Relaxed point defects in TiSn7O16 (Immm)

Each is one defect in a periodic cell, named by the atoms that it adds and removes. Nearby atoms may have rearranged, and its site needn't be the most stable one. Unless it was free, the lattice is the bulk crystal's, which may come from another functional.

One interstitial F atom (FO128Sn56Ti8, charge +1), loosely relaxed in r2SCAN:
193
Lattice="0 -13.4156 0 0 -6.7078 -12.6915 13.4008 -6.7078 0" pbc="T T T"
O 2.063 -20.107 -12.688
O 8.699 -20.107 -12.689
Sn 3.347 -16.782 -12.671
O 8 -16.797 -12.666
Sn 10.053 -16.765 -12.688
O 2 -13.409 -12.69
O 8.697 -13.394 -12.69
O 1.314 -10.054 -12.689
O 5.401 -16.793 -12.643
O 4.938 -19.555 -12.211
O 13.391 -21.394 -11.186
O 6.712 -21.341 -11.18
O 0.018 -18.842 -11.181
O 13.393 -18.837 -11.186
O 6.701 -14.616 -11.179
O 6.691 -12.099 -11.188
O 0.02 -7.973 -11.183
O 10.04 -22.16 -11.098
Sn 10.058 -20.114 -11.114
O 10.048 -18.067 -11.089
Sn 0 -16.761 -11.112
Sn 6.715 -16.616 -11.096
O 10.035 -15.453 -11.094
O 3.371 -15.441 -11.094
Sn 3.344 -13.388 -11.127
Sn 10.031 -13.4 -11.124
O 10.04 -11.353 -11.093
O 3.364 -11.331 -11.104
Sn 0.003 -10.054 -11.118
Sn 6.697 -10.036 -11.121
O 3.38 -8.709 -11.103
Sn 3.261 -20.085 -11.035
F 6.923 -18.754 -11.043
O 3.245 -18.038 -11.039
Sn 13.392 -20.116 -9.554
O 12.089 -23.474 -9.522
Sn 6.692 -20.202 -9.481
O 4.652 -20.09 -9.485
O 8.731 -20.129 -9.518
O 11.345 -20.115 -9.515
O 5.402 -16.798 -9.538
Sn 10.057 -16.759 -9.483
O 12.102 -16.754 -9.523
O 1.288 -16.734 -9.507
Sn 3.337 -16.729 -9.471
O 8.004 -16.73 -9.517
O 2.04 -13.399 -9.532
O 4.649 -13.386 -9.531
Sn 6.694 -13.367 -9.547
O 8.738 -13.399 -9.519
O 11.333 -13.409 -9.527
Sn 13.371 -13.409 -9.542
O 1.307 -10.041 -9.523
Sn 3.353 -10.032 -9.49
O 5.403 -10.019 -9.52
O 7.991 -10.027 -9.518
Sn 10.044 -10.048 -9.485
O 2.017 -6.709 -9.45
O 13.395 -18.808 -7.952
O 6.684 -14.717 -7.969
Sn 13.387 -23.468 -7.914
O 10.039 -22.188 -7.853
O 13.387 -21.418 -7.948
Sn 10.041 -20.115 -7.919
O 6.704 -18.83 -7.948
O 3.345 -18.034 -7.853
O 10.041 -18.041 -7.86
Sn 6.696 -16.772 -7.915
O 3.355 -15.47 -7.851
O 10.048 -15.481 -7.855
O 13.381 -14.713 -7.94
Sn 3.343 -13.394 -7.941
Sn 10.042 -13.406 -7.921
O 6.696 -12.099 -7.942
O 13.381 -12.103 -7.941
O 3.353 -11.322 -7.866
O 10.038 -11.331 -7.858
Sn 0.002 -10.053 -7.916
Sn 6.698 -10.068 -7.901
O 6.691 -8.031 -7.888
Sn 3.352 -6.692 -7.881
O 3.356 -8.767 -7.849
Sn 13.389 -20.115 -6.353
O 5.347 -16.776 -6.353
O 8.045 -16.774 -6.352
O 2.028 -13.404 -6.368
O 4.663 -13.408 -6.376
Sn 6.697 -13.428 -6.364
O 8.73 -13.411 -6.351
O 8.727 -20.114 -6.344
O 11.35 -20.117 -6.347
O 1.34 -16.764 -6.347
Ti 3.338 -16.766 -6.346
Ti 10.055 -16.762 -6.346
O 12.05 -16.762 -6.349
O 11.355 -13.407 -6.349
Sn 13.392 -13.411 -6.341
O 1.35 -10.056 -6.346
Ti 3.349 -10.057 -6.343
O 5.345 -10.064 -6.339
O 8.047 -10.064 -6.338
Ti 10.046 -10.055 -6.344
O 12.04 -10.054 -6.347
O 2.031 -6.706 -6.325
O 4.664 -6.702 -6.32
Sn 6.697 -6.693 -6.316
O 13.372 -21.423 -4.755
Sn 10.037 -20.12 -4.773
O 13.371 -18.811 -4.755
O 10.054 -18.045 -4.842
Sn 6.694 -16.774 -4.785
O 3.344 -15.495 -4.849
O 10.045 -15.483 -4.84
O 6.699 -14.725 -4.767
Sn 3.354 -13.418 -4.815
Sn 10.047 -13.406 -4.777
O 6.684 -12.11 -4.772
O 3.35 -11.341 -4.84
O 10.05 -11.331 -4.838
Sn 0 -10.056 -4.778
Sn 6.696 -10.065 -4.773
Sn 13.385 -10.058 -4.779
O 3.352 -8.787 -4.826
O 10.036 -8.776 -4.832
Sn 3.345 -6.718 -4.752
O 3.351 -4.644 -4.845
O 6.683 -18.821 -4.725
O 13.397 -14.717 -4.743
O 13.389 -12.107 -4.746
O 6.697 -8.021 -4.739
O 2 -13.397 -3.257
O 11.327 -20.12 -3.165
Sn 13.361 -20.118 -3.153
O 8.011 -16.803 -3.197
Sn 10.055 -16.764 -3.212
O 12.101 -16.769 -3.171
O 5.396 -16.745 -3.172
O 4.632 -13.435 -3.208
Sn 6.69 -13.406 -3.186
O 8.745 -13.375 -3.191
O 11.351 -13.409 -3.178
O 1.306 -10.069 -3.169
Sn 3.351 -10.074 -3.199
O 5.398 -10.075 -3.161
O 7.991 -10.073 -3.161
Sn 10.042 -10.059 -3.204
O 12.088 -10.047 -3.166
O 2.042 -6.712 -3.162
O 4.649 -6.72 -3.158
O 8.735 -6.704 -3.171
O 1.288 -3.373 -3.189
Sn 3.34 -3.381 -3.224
Sn 13.395 -13.409 -3.139
Sn 6.693 -6.735 -3.135
O 3.241 -15.487 -1.657
Sn 3.228 -13.434 -1.671
O 10.043 -18.069 -1.6
Sn 6.722 -16.792 -1.6
O 10.048 -15.457 -1.604
O 6.917 -14.731 -1.604
Sn 10.05 -13.411 -1.586
O 3.38 -11.396 -1.582
O 10.038 -11.362 -1.59
Sn 0 -10.055 -1.575
Sn 6.692 -10.074 -1.561
O 3.365 -8.774 -1.582
O 10.027 -8.753 -1.591
Sn 3.341 -6.715 -1.565
Sn 10.026 -6.705 -1.566
O 3.362 -4.665 -1.597
Sn 0.004 -3.347 -1.579
O 13.397 -14.689 -1.507
O 6.69 -12.162 -1.515
O 0.018 -12.137 -1.51
O 13.396 -12.13 -1.506
O 6.696 -7.994 -1.484
O 6.701 -5.43 -1.52
O 0.024 -1.265 -1.511
O 4.825 -13.978 -0.438
Ti 6.767 -13.534 -0.125
O 8.011 -16.75 0
Sn 10.054 -16.761 -0.002
O 12.089 -16.772 0.001
O 11.389 -13.408 -0.005
Ti 13.392 -13.409 -0.002
O 1.311 -10.053 -0.001
O 12.09 -10.043 -0.002
O 4.706 -6.688 -0.002
Ti 6.674 -6.654 -0.016
O 11.402 -6.701 -0.001
Ti 13.367 -6.7 0.001
Sn 3.353 -3.324 -0.019
O 5.4 -3.316 -0.028

One interstitial C atom (CO64Sn28Ti4, charge +2), loosely relaxed in r2SCAN:
97
Lattice="-6.7004 6.7078 0 6.7004 6.7078 0 0 0 -12.6915" pbc="T T T"
O -2.036 6.702 -12.682
O 4.617 6.745 -12.68
Ti 0.04 6.785 -12.662
O 1.98 6.79 -12.679
O 1.316 10.032 -12.686
O -1.257 10.121 -12.673
Ti 6.499 6.641 -12.542
O 3.212 4.644 -11.155
O 0.049 5.366 -11.233
O -0.039 7.964 -11.161
O -3.414 4.698 -11.136
Sn -3.28 6.729 -11.075
Sn 3.311 6.723 -11.084
O -3.312 8.76 -11.102
O 3.393 8.785 -11.077
Sn 0.029 10.051 -11.087
O 0.063 12.12 -11.111
O -0.208 1.262 -10.978
Sn -0.109 3.301 -11.038
O 1.275 3.317 -9.531
Sn 3.329 3.38 -9.486
O -1.353 3.457 -9.466
Sn 0.012 6.646 -9.534
O 4.617 6.584 -9.501
O -4.635 6.744 -9.539
O -2.018 6.657 -9.501
O 2.031 6.731 -9.51
O 1.294 10.03 -9.503
O -1.318 10.092 -9.533
Sn 3.317 10.091 -9.466
Sn -0.01 13.374 -9.462
O -0.016 7.987 -7.957
O -0.031 1.299 -7.914
Sn -0.007 3.338 -7.894
O 0.051 5.377 -7.928
Sn -3.348 6.716 -7.915
Sn 3.343 6.706 -7.901
O -3.335 8.788 -7.875
O 3.364 8.782 -7.862
Sn -0.022 10.029 -7.908
O 0.038 12.083 -7.898
O -3.389 4.647 -7.842
O 3.31 4.629 -7.849
O -4.657 6.749 -6.351
O -2.019 6.702 -6.36
Ti -3.351 10.049 -6.352
Ti 3.33 10.048 -6.35
O 1.357 3.312 -6.345
O -1.353 3.351 -6.338
Sn -6.687 6.714 -6.326
Sn 0.022 6.698 -6.348
O 2.056 6.73 -6.325
O 4.681 6.697 -6.341
O 1.341 10.018 -6.347
O -1.364 10.052 -6.347
O -3.375 4.639 -4.852
Sn 0.01 3.337 -4.801
O 3.355 4.651 -4.839
Sn -3.331 6.712 -4.804
Sn 3.395 6.719 -4.765
O 0 8.015 -4.756
O -3.341 8.792 -4.821
O 3.358 8.785 -4.828
Sn -0.016 10.043 -4.787
O 0.033 12.08 -4.767
O 0.01 1.281 -4.699
O 0.037 5.395 -4.746
O -1.344 3.364 -3.225
O 1.289 3.408 -3.168
Sn 3.348 3.394 -3.221
O -4.596 6.692 -3.177
O -1.981 6.672 -3.234
Sn 0.048 6.733 -3.173
O 2.074 6.734 -3.179
O -1.3 10.125 -3.161
O 1.289 10.066 -3.173
Sn 3.313 10.081 -3.227
Sn 0.056 13.315 -3.164
O 4.696 6.709 -3.121
Sn -0.104 3.519 -1.685
Sn -3.209 6.723 -1.655
O 0.275 1.392 -1.607
O -3.342 4.68 -1.581
Sn 3.319 6.728 -1.577
O -3.247 8.782 -1.634
O 3.373 8.778 -1.609
Sn 0.018 10.086 -1.581
O 3.237 4.665 -1.548
O 0.045 5.482 -1.495
O -0.034 7.993 -1.51
O 0.005 12.169 -1.47
C 0.994 1.413 -0.395
O -4.761 7.119 -0.211
O 1.296 2.739 -0.079
O -1.268 3.33 -0.036
Sn -3.242 10.043 -0.011
Sn 3.347 10.053 -0.004

One interstitial C atom (CO64Sn28Ti4, charge +4), loosely relaxed in r2SCAN:
97
Lattice="-6.7004 6.7078 0 6.7004 6.7078 0 0 0 -12.6915" pbc="T T T"
O -4.741 6.68 -12.679
O -1.25 9.974 -12.681
Sn -3.278 10.094 -12.671
O -1.253 3.192 -12.633
O 1.357 3.369 -12.615
O 4.729 6.778 -12.619
O -0.093 5.454 -11.187
Sn -3.351 6.734 -11.181
Sn 3.195 6.847 -11.164
O 0.038 7.93 -11.19
Sn 0.182 9.918 -11.195
O -0.061 12.039 -11.178
Sn 0.011 3.445 -11.083
O -3.344 4.716 -11.083
O -3.402 8.781 -11.077
O 3.226 8.856 -11.111
O 3.648 4.75 -10.971
O 0.35 1.3 -10.599
Sn -0.072 6.699 -9.557
O 4.543 7.079 -9.556
Sn -1.251 12.077 -9.568
C 0.837 0.948 -9.478
Sn -3.325 3.409 -9.48
O -1.286 3.361 -9.505
O 1.321 3.584 -9.496
O 1.968 6.689 -9.533
O -2.149 6.789 -9.526
O -4.798 6.891 -9.472
Sn -3.404 9.985 -9.458
O -1.227 10.029 -9.539
O 1.328 10.075 -9.512
O 0.326 1.283 -8.318
O 3.748 4.799 -8.14
O -0.025 12.022 -7.974
Sn 0.007 3.453 -7.914
O -3.332 4.679 -7.861
O -0.118 5.452 -7.932
Sn -3.293 6.709 -7.851
Sn 3.227 6.832 -7.925
O 0.016 7.968 -7.935
O -3.366 8.799 -7.839
O 3.26 8.857 -7.849
Sn 0.155 9.944 -7.842
O -1.299 3.248 -6.382
O 1.404 3.399 -6.409
O -4.671 6.694 -6.359
O 4.695 6.807 -6.443
Sn 0.011 13.319 -6.377
Ti -3.299 3.349 -6.301
O 2.044 6.62 -6.33
Sn -0.001 6.695 -6.304
O -2.032 6.777 -6.291
O -1.306 9.992 -6.348
O 1.405 10.089 -6.28
Ti -3.258 9.988 -6.239
O 3.432 4.629 -4.851
O 0.067 1.283 -4.839
Sn 0.053 3.327 -4.785
O -3.276 4.625 -4.833
O -0.026 5.362 -4.752
Sn 3.4 6.707 -4.781
O -3.36 8.789 -4.831
O 3.372 8.778 -4.847
O -0.033 12.088 -4.756
Sn -3.348 6.678 -4.742
O 0.065 7.994 -4.731
Sn 0.036 10.038 -4.742
Sn 0.013 0.033 -3.191
Sn -3.298 3.346 -3.192
O -1.247 3.261 -3.173
O 1.344 3.345 -3.168
Sn 3.376 3.391 -3.162
O -4.657 6.683 -3.174
Sn 0.023 6.656 -3.152
O 2.082 6.65 -3.184
O 4.688 6.729 -3.184
O -2.035 6.755 -3.173
O -1.291 10.023 -3.173
O 1.343 10.089 -3.161
Sn 0.047 3.289 -1.56
O -3.247 4.687 -1.604
O 3.436 4.688 -1.554
Sn -3.351 6.74 -1.588
Sn 3.386 6.734 -1.581
O -3.375 8.783 -1.57
O 3.376 8.766 -1.586
Sn 0.015 9.985 -1.607
O 0.044 1.219 -1.488
O -0.031 5.369 -1.498
O 0.037 7.935 -1.521
O -0.048 12.101 -1.527
Ti -0.038 6.66 -0.064
O 1.373 10.113 -0.09
Ti -0.021 13.234 -0.1
Sn -3.291 3.404 -0.021
O 1.986 6.645 -0.048
O -2.013 6.758 -0.019

One interstitial C atom (CO64Sn28Ti4), loosely relaxed in r2SCAN:
97
Lattice="-6.7004 6.7078 0 6.7004 6.7078 0 0 0 -12.6915" pbc="T T T"
Sn -3.313 3.36 -12.688
O 1.331 3.412 -12.675
O -1.291 3.53 -12.682
O -0.252 1.262 -12.009
O 0.018 8.022 -11.191
O 0.023 12.123 -11.167
O -3.345 4.648 -11.08
O 3.348 4.637 -11.079
O 0.034 5.582 -11.147
Sn -3.312 6.692 -11.113
Sn 3.378 6.681 -11.131
O -3.374 8.744 -11.086
O 3.437 8.744 -11.096
Sn 0.022 10.036 -11.11
Sn 0.036 3.639 -11.032
C -0.027 1.562 -10.848
Sn -3.329 3.356 -9.464
Sn -6.657 6.671 -9.456
O -4.593 6.659 -9.499
O -2.008 6.741 -9.511
O 4.664 6.657 -9.514
Sn 0.034 6.811 -9.514
O 2.075 6.753 -9.519
Sn -3.323 10.062 -9.461
O -1.277 10.071 -9.509
O 1.324 10.059 -9.509
O -1.317 3.545 -9.416
O 1.363 3.531 -9.412
O 0.025 1.335 -7.876
Sn 0.02 3.394 -7.871
O 0.031 5.46 -7.931
Sn -3.307 6.706 -7.907
Sn 3.379 6.708 -7.919
O 0.019 8.051 -7.904
Sn 0.023 10.073 -7.895
O 0.032 12.104 -7.904
O -3.367 4.633 -7.817
O 3.408 4.635 -7.819
O -3.33 8.78 -7.842
O 3.385 8.781 -7.846
Ti -3.33 3.362 -6.331
O -1.333 3.388 -6.313
O 1.373 3.383 -6.314
Sn -6.671 6.726 -6.335
O -4.632 6.704 -6.339
O -2.005 6.697 -6.333
Sn 0.032 6.71 -6.331
O 2.066 6.71 -6.345
O 4.689 6.7 -6.342
O 1.37 10.047 -6.332
Ti -3.337 10.072 -6.333
O -1.328 10.056 -6.334
O 0.019 1.325 -4.776
Sn 0.019 3.362 -4.75
O -3.332 4.618 -4.816
O 3.365 4.619 -4.819
Sn -3.317 6.692 -4.767
Sn 3.369 6.695 -4.773
O -3.336 8.764 -4.836
O 3.38 8.768 -4.832
Sn 0.018 10.038 -4.775
O 0.026 12.095 -4.775
O 0.029 5.393 -4.745
O 0.018 7.99 -4.736
O 1.31 3.335 -3.15
Sn -6.682 6.719 -3.228
O -4.624 6.684 -3.195
O -2.02 6.691 -3.161
O 2.061 6.707 -3.171
O 4.664 6.687 -3.197
Sn -3.345 10.021 -3.205
O -1.296 9.986 -3.188
O 1.329 9.985 -3.184
Sn 3.376 10.028 -3.198
O -1.28 3.344 -3.146
Sn 0.02 6.663 -3.148
O -0.001 12.009 -1.723
O 0.041 1.173 -1.618
O -3.368 4.639 -1.614
O 3.357 4.623 -1.625
Sn -3.346 6.68 -1.578
Sn 3.374 6.67 -1.586
O -3.352 8.726 -1.576
O 3.407 8.73 -1.569
Sn 0.013 9.962 -1.611
Sn 0.018 3.242 -1.534
O 0.036 5.413 -1.497
O 0.015 7.952 -1.517
Ti 0.046 12.99 -0.161
Ti 0.024 6.688 -0.053
O 4.7 6.483 -0.041
O -4.711 6.601 0
O -1.995 6.7 -0.006
O 2.018 6.712 -0.006
Sn -3.338 10.063 0.001
O -1.286 10.096 -0.015
O 1.323 10.122 -0.02

One interstitial C atom (CO64Sn28Ti4, charge +1, atomic moments summing to 0.8 μB), loosely relaxed in r2SCAN:
97
Lattice="-6.7004 6.7078 0 6.7004 6.7078 0 0 0 -12.6915" pbc="T T T"
Sn -3.319 3.363 -12.689
O -1.277 3.486 -12.655
Sn -3.329 10.063 -12.69
O 1.319 3.373 -12.65
O -0.265 1.295 -11.884
O 0.034 5.627 -11.158
O 0.017 8.044 -11.19
O 0.028 12.162 -11.167
Sn 0.047 3.708 -11.066
O 3.342 4.644 -11.085
O -3.336 4.653 -11.082
Sn -3.317 6.697 -11.118
Sn 3.372 6.686 -11.133
O -3.365 8.748 -11.089
O 3.425 8.745 -11.101
Sn 0.027 10.061 -11.114
C -0.034 1.537 -10.748
Sn -3.332 3.351 -9.474
O -1.287 3.458 -9.493
O 1.346 3.485 -9.475
O -4.622 6.676 -9.51
O -2.017 6.741 -9.517
O 2.08 6.747 -9.521
O 4.688 6.668 -9.524
Sn 0.032 6.821 -9.516
Sn -3.315 10.061 -9.468
O -1.268 10.092 -9.51
O 1.318 10.083 -9.508
Sn 0.041 13.267 -9.403
O 0.02 5.432 -7.958
O 0.026 1.291 -7.894
Sn 0.025 3.361 -7.893
Sn -3.309 6.706 -7.911
Sn 3.378 6.707 -7.919
O 0.023 8.028 -7.902
O -3.337 8.779 -7.856
O 3.39 8.78 -7.86
Sn 0.024 10.034 -7.883
O -3.342 4.631 -7.843
O 3.394 4.634 -7.838
O 0.032 12.057 -7.844
Ti -3.328 3.357 -6.331
O -1.326 3.369 -6.336
O 1.369 3.366 -6.333
Sn -6.671 6.719 -6.31
O -4.632 6.697 -6.341
O -2.006 6.697 -6.338
Sn 0.028 6.682 -6.336
O 2.062 6.704 -6.349
O 4.689 6.694 -6.343
O -1.334 10.04 -6.331
O 1.378 10.036 -6.329
Ti -3.334 10.066 -6.331
O 0.017 1.327 -4.765
Sn 0.021 3.358 -4.762
O -3.323 4.618 -4.824
O 3.357 4.618 -4.824
Sn -3.317 6.695 -4.768
Sn 3.367 6.695 -4.776
O -3.342 8.767 -4.836
O 3.389 8.769 -4.836
Sn 0.019 10.033 -4.774
O 0.026 12.093 -4.754
O 0.028 5.382 -4.747
O 0.017 7.982 -4.744
Sn 0.017 0.026 -3.217
Sn -3.323 3.326 -3.201
O -1.278 3.341 -3.151
O -4.63 6.697 -3.187
O -2.021 6.692 -3.163
Sn 0.019 6.66 -3.157
O 2.059 6.708 -3.174
O 4.667 6.685 -3.191
Sn -3.344 10.028 -3.204
O -1.295 10.003 -3.182
O 1.331 9.992 -3.181
O 1.309 3.323 -3.149
O 0.02 12.021 -1.704
O 0.018 1.181 -1.564
O -3.349 4.645 -1.607
O 3.338 4.63 -1.614
Sn -3.342 6.688 -1.58
Sn 3.369 6.679 -1.589
O -3.352 8.735 -1.573
O 3.412 8.738 -1.57
Sn 0.017 9.969 -1.612
Sn 0.013 3.281 -1.548
O 0.034 5.42 -1.485
O 0.011 7.961 -1.531
Ti 0.032 13.034 -0.194
Ti 0.021 6.745 -0.06
O 4.716 6.513 -0.039
O -4.726 6.623 -0.001
O -1.996 6.716 -0.007
O 2.02 6.731 -0.01
O -1.279 10.121 -0.016
O 1.324 10.127 -0.021

One interstitial C atom (CO64Sn28Ti4, charge +3, atomic moments summing to 0.8 μB), loosely relaxed in r2SCAN:
97
Lattice="-6.7004 6.7078 0 6.7004 6.7078 0 0 0 -12.6915" pbc="T T T"
O -1.259 3.352 -12.662
Sn -3.202 10.066 -12.685
Sn 3.348 10.059 -12.689
O 1.333 2.766 -12.575
O -4.833 7.161 -12.502
C 1.109 1.498 -12.202
O 0.209 1.392 -11.198
O 0.046 5.504 -11.192
O -0.033 7.99 -11.185
O 0.028 12.176 -11.214
O -3.332 4.68 -11.107
O 3.235 4.662 -11.14
Sn 3.316 6.727 -11.105
O -3.242 8.771 -11.078
O 3.393 8.776 -11.09
Sn 0.031 10.064 -11.102
Sn -0.146 3.561 -10.997
Sn -3.18 6.714 -11.03
O 1.272 3.358 -9.554
O 4.705 6.711 -9.574
O -1.352 3.352 -9.454
Sn 3.344 3.385 -9.474
O -4.603 6.722 -9.542
Sn 0.055 6.746 -9.506
O 2.079 6.74 -9.509
O -1.298 10.127 -9.537
O 1.289 10.07 -9.515
Sn 3.307 10.07 -9.456
Sn 0.054 13.306 -9.5
O -1.975 6.674 -9.448
O 0.018 1.276 -7.985
O 0.052 5.391 -7.953
Sn 0.018 3.334 -7.887
O 3.351 4.647 -7.864
Sn -3.333 6.714 -7.889
Sn 3.398 6.715 -7.919
O 0.009 8.019 -7.929
O -3.342 8.792 -7.874
O 3.356 8.781 -7.857
Sn -0.019 10.042 -7.897
O 0.04 12.076 -7.912
O -3.381 4.643 -7.847
O -1.348 3.351 -6.354
O 2.066 6.72 -6.358
O 1.365 3.315 -6.346
Sn -6.679 6.708 -6.347
O -4.654 6.747 -6.342
O -2.011 6.701 -6.339
Sn 0.032 6.695 -6.342
O 4.694 6.693 -6.35
O 1.341 10.031 -6.339
Ti -3.347 10.054 -6.337
O -1.365 10.062 -6.34
Ti 3.33 10.051 -6.339
O -0.016 1.305 -4.762
Sn 0 3.343 -4.802
O -3.383 4.647 -4.843
O 3.322 4.633 -4.831
O 0.061 5.375 -4.761
Sn -3.338 6.715 -4.787
Sn 3.367 6.708 -4.788
O -3.336 8.787 -4.817
O 3.368 8.783 -4.832
Sn -0.02 10.039 -4.78
O 0.044 12.095 -4.759
O -0.005 7.993 -4.739
O -1.349 3.426 -3.224
Sn 3.332 3.375 -3.206
O 4.646 6.629 -3.169
Sn -6.688 6.701 -3.202
O -1.996 6.654 -3.212
Sn 0.029 6.653 -3.171
O 2.046 6.734 -3.185
O 1.299 10.022 -3.182
O -1.314 10.087 -3.151
Sn 3.319 10.087 -3.227
O 1.276 3.303 -3.149
O -4.621 6.75 -3.145
Sn -0.112 3.317 -1.661
O -0.123 1.255 -1.593
O -3.408 4.703 -1.557
Sn -3.236 6.734 -1.647
Sn 3.311 6.726 -1.612
O -3.302 8.763 -1.576
O 3.413 8.784 -1.603
Sn 0.035 10.021 -1.609
O 0.06 12.104 -1.566
O 3.22 4.649 -1.542
O 0.057 5.372 -1.459
O -0.045 7.954 -1.53
Ti 6.474 6.538 -0.135
O -2.046 6.7 -0.012
O 4.628 6.687 -0.01
Ti 0.06 6.78 -0.032
O 1.991 6.796 -0.011
O 1.321 10.034 -0.005
O -1.23 10.159 -0.013

One interstitial Be atom (BeO64Sn28Ti4), loosely relaxed in r2SCAN:
97
Lattice="-6.7004 6.7078 0 6.7004 6.7078 0 0 0 -12.6915" pbc="T T T"
O -4.711 6.711 -12.69
O 1.989 6.702 -12.689
O -2.029 6.774 -12.69
O 1.326 3.353 -12.532
O -0.105 1.285 -11.176
O -0.105 5.42 -11.175
O 0.016 7.995 -11.177
O 0.016 12.127 -11.177
Sn -0.428 3.353 -11.116
Be 1.981 3.354 -11.093
O 3.187 4.563 -11.098
O -3.27 4.651 -11.088
Sn -3.379 6.717 -11.126
Sn 3.323 6.696 -11.126
O 3.43 8.763 -11.088
O -3.513 8.85 -11.099
Sn 0.061 10.061 -11.112
O 1.295 3.353 -9.683
Sn -0.019 6.72 -9.561
Sn 6.682 6.694 -9.561
O 4.628 6.618 -9.525
O -4.667 6.704 -9.522
O 2.034 6.71 -9.522
O -2.073 6.796 -9.525
O -1.21 10.061 -9.503
O 1.319 10.061 -9.506
Sn 3.308 10.061 -9.453
O -1.374 3.352 -9.375
Sn -3.17 10.061 -9.314
O 0.027 1.311 -7.969
O 0.027 5.394 -7.969
Sn 0.064 3.353 -7.913
Sn -3.366 6.691 -7.915
Sn 3.335 6.722 -7.914
O 0.012 8.01 -7.942
Sn 0.063 10.061 -7.873
O 0.012 12.112 -7.942
O -3.368 4.639 -7.84
O 3.35 4.661 -7.785
O -3.351 8.752 -7.786
O 3.332 8.775 -7.84
O -1.325 3.352 -6.362
O -2.027 6.683 -6.359
O 4.673 6.73 -6.359
Ti -3.304 3.352 -6.334
O 1.366 3.352 -6.339
Sn -6.693 6.712 -6.347
O -4.659 6.703 -6.333
Sn 0.007 6.7 -6.347
O 2.041 6.71 -6.333
Ti -3.331 10.06 -6.297
O -1.328 10.06 -6.348
O 1.381 10.06 -6.321
O 0.008 1.308 -4.75
Sn -0.003 3.352 -4.778
O -3.316 4.631 -4.842
O 3.376 4.65 -4.843
O 0.008 5.396 -4.751
Sn -3.329 6.693 -4.774
Sn 3.372 6.72 -4.774
O -3.324 8.763 -4.843
O 3.385 8.782 -4.842
Sn 0.017 10.06 -4.778
O -0.006 8.007 -4.749
O -0.006 12.113 -4.749
Sn -3.325 10.061 -3.257
Sn -3.309 3.353 -3.216
O -1.275 3.353 -3.164
O 1.331 3.352 -3.192
O -4.649 6.709 -3.192
O -2.038 6.681 -3.171
O 2.052 6.704 -3.192
O 4.662 6.732 -3.171
O -1.282 10.061 -3.177
O 1.344 10.061 -3.21
Sn -6.693 6.712 -3.145
Sn 0.007 6.7 -3.145
O 3.345 4.677 -1.664
O -3.355 8.736 -1.665
Sn 0.07 3.353 -1.582
O -3.386 4.66 -1.613
Sn -3.364 6.687 -1.581
Sn 3.337 6.725 -1.581
O 3.315 8.753 -1.613
Sn 0.063 10.061 -1.621
O 0.029 1.288 -1.505
O 0.029 5.417 -1.504
O 0.011 7.985 -1.524
O 0.011 12.136 -1.524
Sn -3.177 10.06 -0.161
O -1.384 3.353 -0.146
O 4.671 6.64 0.001
Ti -0.011 6.71 -0.011
Ti 6.689 6.704 -0.012
O -1.225 10.061 -0.009
O 1.325 10.061 -0.008
Sn 3.308 10.061 -0.025

One interstitial Be atom (BeO64Sn28Ti4, charge +1, atomic moments summing to 0.9 μB), loosely relaxed in r2SCAN:
97
Lattice="-6.7004 6.7078 0 6.7004 6.7078 0 0 0 -12.6915" pbc="T T T"
O 4.668 6.636 -12.687
O -4.707 6.716 -12.683
O 1.994 6.698 -12.683
O -2.032 6.778 -12.687
O 1.322 3.353 -12.525
O -0.101 1.302 -11.172
O -0.101 5.403 -11.171
O 0.016 7.996 -11.175
O 0.015 12.126 -11.175
Sn -0.42 3.353 -11.113
Be 1.981 3.354 -11.092
O -3.266 4.642 -11.09
O 3.191 4.559 -11.095
Sn -3.375 6.708 -11.127
Sn 3.326 6.706 -11.127
O 3.435 8.772 -11.09
O -3.51 8.855 -11.095
Sn 0.065 10.061 -11.112
O 1.298 3.353 -9.682
Sn -0.017 6.715 -9.563
Sn 6.683 6.698 -9.563
O 4.627 6.619 -9.532
O -4.663 6.705 -9.533
O 2.037 6.709 -9.533
O -2.073 6.794 -9.532
O -1.214 10.061 -9.512
O 1.316 10.061 -9.507
Sn 3.309 10.061 -9.451
O -1.366 3.353 -9.384
Sn -3.167 10.06 -9.327
O 0.027 1.312 -7.972
O 0.027 5.393 -7.972
Sn 0.062 3.353 -7.91
Sn -3.367 6.692 -7.919
Sn 3.334 6.721 -7.92
O 0.013 8.009 -7.947
Sn 0.062 10.061 -7.874
O 0.014 12.113 -7.948
O -3.368 4.638 -7.847
O 3.339 4.655 -7.819
O -3.361 8.758 -7.819
O 3.332 8.775 -7.847
O -1.326 3.352 -6.364
O -2.03 6.691 -6.363
O 4.67 6.722 -6.363
O -1.33 10.06 -6.357
Ti -3.306 3.352 -6.332
O 1.363 3.353 -6.343
Sn -6.694 6.711 -6.348
O -4.658 6.707 -6.337
Sn 0.007 6.702 -6.348
O 2.043 6.706 -6.337
Ti -3.332 10.06 -6.296
O 1.379 10.06 -6.322
O 0.003 1.307 -4.752
Sn -0.001 3.352 -4.778
O -3.313 4.631 -4.839
O 3.377 4.648 -4.837
O 0.003 5.397 -4.752
Sn -3.33 6.696 -4.772
Sn 3.371 6.717 -4.772
O -3.324 8.765 -4.838
O 3.387 8.782 -4.839
Sn 0.012 10.06 -4.779
O -0.006 8.007 -4.749
O -0.006 12.114 -4.749
Sn -3.327 10.06 -3.255
Sn -3.312 3.353 -3.214
O -1.276 3.353 -3.164
O 1.332 3.353 -3.187
O -4.647 6.713 -3.185
O -2.042 6.689 -3.162
O 2.053 6.7 -3.185
O 4.659 6.724 -3.162
O -1.285 10.061 -3.17
O 1.341 10.061 -3.208
Sn 0.007 0.007 -3.144
Sn 0.007 6.697 -3.144
Sn 0.068 3.353 -1.587
O -3.382 4.657 -1.608
O 3.339 4.666 -1.645
Sn -3.366 6.688 -1.577
Sn 3.334 6.724 -1.577
O -3.362 8.747 -1.645
O 3.318 8.756 -1.608
Sn 0.066 10.061 -1.62
O 0.028 1.296 -1.504
O 0.028 5.41 -1.503
O 0.011 7.987 -1.523
O 0.01 12.134 -1.523
O -1.374 3.353 -0.136
Sn -3.173 10.06 -0.146
Ti -0.01 6.712 -0.012
Ti 6.69 6.703 -0.012
O -1.226 10.061 -0.005
O 1.323 10.061 -0.004
Sn 3.309 10.061 -0.026
